Relaxed structures from a DFT study of cyclo[CCHCHCHCH] adsorbed on Al-terminated θ-CuAl2(001)

They can include metastable forms and reference structures, such as a clean host or a free molecule. Learned potentials proposed many of the starting structures, and made any amorphous part.

A slab (Al64C5Cu24H4), relaxed in rev-vdW-DF2 with the first 48 atoms held:
97
Lattice="12.0884 0 0 0 12.0884 0 0 0 25" pbc="T T F"
Al 3.979 0.957 6
Al 10.023 0.957 6
Al 0.957 2.065 6
Al 7.001 2.065 6
Al 5.088 3.979 6
Al 11.132 3.979 6
Al 2.065 5.088 6
Al 8.11 5.088 6
Al 3.979 7.001 6
Al 10.023 7.001 6
Al 0.957 8.11 6
Al 7.001 8.11 6
Al 5.088 10.023 6
Al 11.132 10.023 6
Al 2.065 11.132 6
Al 8.11 11.132 6
Cu 0 0 7.218
Cu 6.044 0 7.218
Cu 3.022 3.022 7.218
Cu 9.066 3.022 7.218
Cu 0 6.044 7.218
Cu 6.044 6.044 7.218
Cu 3.022 9.066 7.218
Cu 9.066 9.066 7.218
Al 2.065 0.957 8.435
Al 8.11 0.957 8.435
Al 5.088 2.065 8.435
Al 11.132 2.065 8.435
Al 0.957 3.979 8.435
Al 7.001 3.979 8.435
Al 3.979 5.088 8.435
Al 10.023 5.088 8.435
Al 2.065 7.001 8.435
Al 8.11 7.001 8.435
Al 5.088 8.11 8.435
Al 11.132 8.11 8.435
Al 0.957 10.023 8.435
Al 7.001 10.023 8.435
Al 3.979 11.132 8.435
Al 10.023 11.132 8.435
Cu 0 0 9.653
Cu 6.044 0 9.653
Cu 3.022 3.022 9.653
Cu 9.066 3.022 9.653
Cu 0 6.044 9.653
Cu 6.044 6.044 9.653
Cu 3.022 9.066 9.653
Cu 9.066 9.066 9.653
Al 3.965 0.952 10.805
Al 10.028 0.967 10.794
Al 6.987 2.078 10.818
Al 5.093 3.961 10.819
Al 2.086 5.12 10.77
Al 8.11 5.106 10.814
Al 3.969 7.009 10.818
Al 10.009 7.002 10.809
Al 0.949 8.117 10.813
Al 6.977 8.137 10.799
Al 11.153 10.013 10.811
Al 2.077 11.155 10.81
Al 8.126 11.162 10.821
Al 0.95 2.057 10.898
Al 11.163 3.94 10.882
Al 5.079 10.034 10.851
Cu 0.015 0 12.105
Cu 3.014 3.022 12.125
Cu 9.063 3.053 12.133
Cu 6.029 6.043 12.113
Cu 12.071 6.026 12.123
Cu 3.029 9.086 12.133
Cu 9.079 9.095 12.116
Cu 6.039 12.083 12.136
Al 9.874 5.229 13.036
Al 8.121 0.948 13.106
Al 5.088 2.065 13.126
Al 6.929 3.938 13.093
Al 1.064 4.064 13.126
Al 3.944 5.13 13.094
Al 2.081 6.991 13.098
Al 8.046 7.079 13.142
Al 5.116 8.132 13.11
Al 11.16 8.135 13.107
Al 0.93 9.992 13.094
Al 6.974 9.984 13.098
Al 10.009 11.174 13.087
Al 3.841 11.28 13.071
Al 10.898 1.879 13.248
Al 2.003 1.064 13.299
C 0.042 2.473 14.696
C 1.039 1.564 15.232
C 0.426 3.77 15.202
H 11.873 4.657 15.173
H 0.851 0.489 15.334
C 1.93 2.297 16.089
C 1.573 3.632 16.058
H 2.073 4.45 16.573
H 2.756 1.865 16.653

A slab (Al64C5Cu24H4), relaxed in rev-vdW-DF2 with the first 48 atoms held:
97
Lattice="12.0884 0 0 0 12.0884 0 0 0 25" pbc="T T F"
Al 3.979 0.957 6
Al 10.023 0.957 6
Al 0.957 2.065 6
Al 7.001 2.065 6
Al 5.088 3.979 6
Al 11.132 3.979 6
Al 2.065 5.088 6
Al 8.11 5.088 6
Al 3.979 7.001 6
Al 10.023 7.001 6
Al 0.957 8.11 6
Al 7.001 8.11 6
Al 5.088 10.023 6
Al 11.132 10.023 6
Al 2.065 11.132 6
Al 8.11 11.132 6
Cu 0 0 7.218
Cu 6.044 0 7.218
Cu 3.022 3.022 7.218
Cu 9.066 3.022 7.218
Cu 0 6.044 7.218
Cu 6.044 6.044 7.218
Cu 3.022 9.066 7.218
Cu 9.066 9.066 7.218
Al 2.065 0.957 8.435
Al 8.11 0.957 8.435
Al 5.088 2.065 8.435
Al 11.132 2.065 8.435
Al 0.957 3.979 8.435
Al 7.001 3.979 8.435
Al 3.979 5.088 8.435
Al 10.023 5.088 8.435
Al 2.065 7.001 8.435
Al 8.11 7.001 8.435
Al 5.088 8.11 8.435
Al 11.132 8.11 8.435
Al 0.957 10.023 8.435
Al 7.001 10.023 8.435
Al 3.979 11.132 8.435
Al 10.023 11.132 8.435
Cu 0 0 9.653
Cu 6.044 0 9.653
Cu 3.022 3.022 9.653
Cu 9.066 3.022 9.653
Cu 0 6.044 9.653
Cu 6.044 6.044 9.653
Cu 3.022 9.066 9.653
Cu 9.066 9.066 9.653
Al 3.971 0.949 10.813
Al 0.933 2.077 10.81
Al 6.968 2.087 10.77
Al 5.08 3.969 10.818
Al 11.136 3.966 10.805
Al 2.055 5.079 10.849
Al 8.127 5.094 10.819
Al 3.952 6.978 10.799
Al 10.011 6.988 10.819
Al 0.927 8.126 10.821
Al 6.982 8.11 10.815
Al 5.087 10.009 10.81
Al 11.122 10.028 10.794
Al 2.075 11.153 10.811
Al 10.032 0.951 10.897
Al 8.149 11.163 10.882
Cu -0.001 0.015 12.105
Cu 3.003 3.029 12.132
Cu 9.066 3.017 12.123
Cu 0.006 6.04 12.135
Cu 6.045 6.03 12.114
Cu 2.994 9.08 12.117
Cu 9.037 9.063 12.134
Cu 6.063 12.072 12.124
Al 6.861 9.877 13.037
Al 2.095 0.931 13.094
Al 8.031 1.062 13.12
Al 5.098 2.081 13.098
Al 0.812 3.845 13.072
Al 6.959 3.944 13.094
Al 3.956 5.117 13.11
Al 10.024 5.089 13.126
Al 8.15 6.93 13.094
Al 2.105 6.975 13.098
Al 5.011 8.048 13.142
Al 11.142 8.122 13.107
Al 0.913 10.01 13.088
Al 3.953 11.162 13.107
Al 10.202 10.905 13.245
Al 11.027 2.01 13.294
C 9.607 0.052 14.692
C 8.314 0.442 15.205
C 10.522 1.048 15.223
H 7.423 11.896 15.177
H 11.596 0.853 15.322
C 8.46 1.591 16.055
C 9.797 1.943 16.081
H 7.645 2.095 16.572
H 10.234 2.769 16.641

A slab (Al64C5Cu24H4), relaxed in rev-vdW-DF2 with the first 48 atoms held:
97
Lattice="12.0884 0 0 0 12.0884 0 0 0 25" pbc="T T F"
Al 3.979 0.957 6
Al 10.023 0.957 6
Al 0.957 2.065 6
Al 7.001 2.065 6
Al 5.088 3.979 6
Al 11.132 3.979 6
Al 2.065 5.088 6
Al 8.11 5.088 6
Al 3.979 7.001 6
Al 10.023 7.001 6
Al 0.957 8.11 6
Al 7.001 8.11 6
Al 5.088 10.023 6
Al 11.132 10.023 6
Al 2.065 11.132 6
Al 8.11 11.132 6
Cu 0 0 7.218
Cu 6.044 0 7.218
Cu 3.022 3.022 7.218
Cu 9.066 3.022 7.218
Cu 0 6.044 7.218
Cu 6.044 6.044 7.218
Cu 3.022 9.066 7.218
Cu 9.066 9.066 7.218
Al 2.065 0.957 8.435
Al 8.11 0.957 8.435
Al 5.088 2.065 8.435
Al 11.132 2.065 8.435
Al 0.957 3.979 8.435
Al 7.001 3.979 8.435
Al 3.979 5.088 8.435
Al 10.023 5.088 8.435
Al 2.065 7.001 8.435
Al 8.11 7.001 8.435
Al 5.088 8.11 8.435
Al 11.132 8.11 8.435
Al 0.957 10.023 8.435
Al 7.001 10.023 8.435
Al 3.979 11.132 8.435
Al 10.023 11.132 8.435
Cu 0 0 9.653
Cu 6.044 0 9.653
Cu 3.022 3.022 9.653
Cu 9.066 3.022 9.653
Cu 0 6.044 9.653
Cu 6.044 6.044 9.653
Cu 3.022 9.066 9.653
Cu 9.066 9.066 9.653
Al 3.967 0.939 10.809
Al 9.991 0.924 10.813
Al 0.935 2.066 10.826
Al 6.979 2.086 10.795
Al 5.09 3.987 10.817
Al 11.132 3.957 10.826
Al 2.072 5.094 10.825
Al 8.107 5.108 10.815
Al 10.005 6.989 10.809
Al 0.965 8.112 10.816
Al 7.002 8.136 10.789
Al 5.114 10.024 10.789
Al 11.152 10 10.794
Al 2.087 11.13 10.815
Al 3.982 7.005 10.855
Al 8.097 11.119 10.932
Cu 6.053 0.007 12.111
Cu 2.996 3.016 12.124
Cu 9.052 3.042 12.122
Cu 12.083 6.017 12.124
Cu 6.033 6.095 12.138
Cu 3.074 9.055 12.139
Cu 9.073 9.075 12.111
Cu 0.019 12.073 12.122
Al 2.128 0.891 13.097
Al 8.079 1.034 13.118
Al 5.102 2.115 13.069
Al 0.852 3.873 13.087
Al 6.949 3.987 13.097
Al 3.941 5.109 13.116
Al 9.956 5.151 13.097
Al 2.087 6.964 13.116
Al 8.113 7.034 13.127
Al 11.181 8.123 13.067
Al 5.325 8.347 13.058
Al 0.965 9.971 13.096
Al 4.011 11.137 13.126
Al 10.101 11.098 13.12
Al 11.077 2.01 13.165
Al 7.187 10.21 13.47
C 8.244 11.266 14.845
C 7.993 0.54 15.266
H 6.991 0.978 15.328
H 10.036 10 15.328
C 9.604 11.005 15.266
C 10.119 0.062 15.964
C 9.143 1.046 15.964
H 11.111 0.138 16.407
H 9.227 2.038 16.406

A slab (Al64C5Cu24H4), relaxed in rev-vdW-DF2 with the first 48 atoms held:
97
Lattice="12.0884 0 0 0 12.0884 0 0 0 25" pbc="T T F"
Al 3.979 0.957 6
Al 10.023 0.957 6
Al 0.957 2.065 6
Al 7.001 2.065 6
Al 5.088 3.979 6
Al 11.132 3.979 6
Al 2.065 5.088 6
Al 8.11 5.088 6
Al 3.979 7.001 6
Al 10.023 7.001 6
Al 0.957 8.11 6
Al 7.001 8.11 6
Al 5.088 10.023 6
Al 11.132 10.023 6
Al 2.065 11.132 6
Al 8.11 11.132 6
Cu 0 0 7.218
Cu 6.044 0 7.218
Cu 3.022 3.022 7.218
Cu 9.066 3.022 7.218
Cu 0 6.044 7.218
Cu 6.044 6.044 7.218
Cu 3.022 9.066 7.218
Cu 9.066 9.066 7.218
Al 2.065 0.957 8.435
Al 8.11 0.957 8.435
Al 5.088 2.065 8.435
Al 11.132 2.065 8.435
Al 0.957 3.979 8.435
Al 7.001 3.979 8.435
Al 3.979 5.088 8.435
Al 10.023 5.088 8.435
Al 2.065 7.001 8.435
Al 8.11 7.001 8.435
Al 5.088 8.11 8.435
Al 11.132 8.11 8.435
Al 0.957 10.023 8.435
Al 7.001 10.023 8.435
Al 3.979 11.132 8.435
Al 10.023 11.132 8.435
Cu 0 0 9.653
Cu 6.044 0 9.653
Cu 3.022 3.022 9.653
Cu 9.066 3.022 9.653
Cu 0 6.044 9.653
Cu 6.044 6.044 9.653
Cu 3.022 9.066 9.653
Cu 9.066 9.066 9.653
Al 3.957 0.936 10.796
Al 10.001 0.957 10.825
Al 0.946 2.083 10.809
Al 6.97 2.098 10.811
Al 11.153 3.981 10.815
Al 2.092 5.086 10.789
Al 8.129 5.11 10.795
Al 3.98 6.975 10.789
Al 10.031 6.999 10.816
Al 6.983 8.121 10.809
Al 5.085 10.002 10.815
Al 11.138 10.017 10.826
Al 2.068 11.123 10.817
Al 8.11 11.154 10.826
Al 5.076 3.992 10.933
Al 0.96 8.106 10.855
Cu 12.062 0.005 12.124
Cu 3.033 3.014 12.112
Cu 9.087 3.038 12.122
Cu 6.051 6.034 12.113
Cu 0.052 6.055 12.139
Cu 3.01 9.014 12.139
Cu 9.06 9.094 12.124
Cu 6.029 12.069 12.121
Al 2.08 0.906 13.07
Al 5.065 1.993 13.115
Al 11.195 2.13 13.097
Al 0.99 3.973 13.126
Al 7.084 4.014 13.126
Al 10.03 5.141 13.095
Al 2.306 6.76 13.057
Al 8.158 6.989 13.068
Al 5.092 8.078 13.126
Al 11.153 8.146 13.116
Al 0.919 10 13.115
Al 6.935 9.96 13.097
Al 3.927 11.123 13.097
Al 9.915 11.241 13.086
Al 8.051 1.017 13.167
Al 4.167 4.896 13.474
C 5.226 3.841 14.85
H 3.976 2.035 15.325
C 4.977 2.477 15.267
C 6.586 4.103 15.271
H 7.016 5.108 15.336
C 6.128 1.969 15.961
C 7.103 2.955 15.964
H 6.214 0.975 16.398
H 8.096 2.879 16.406
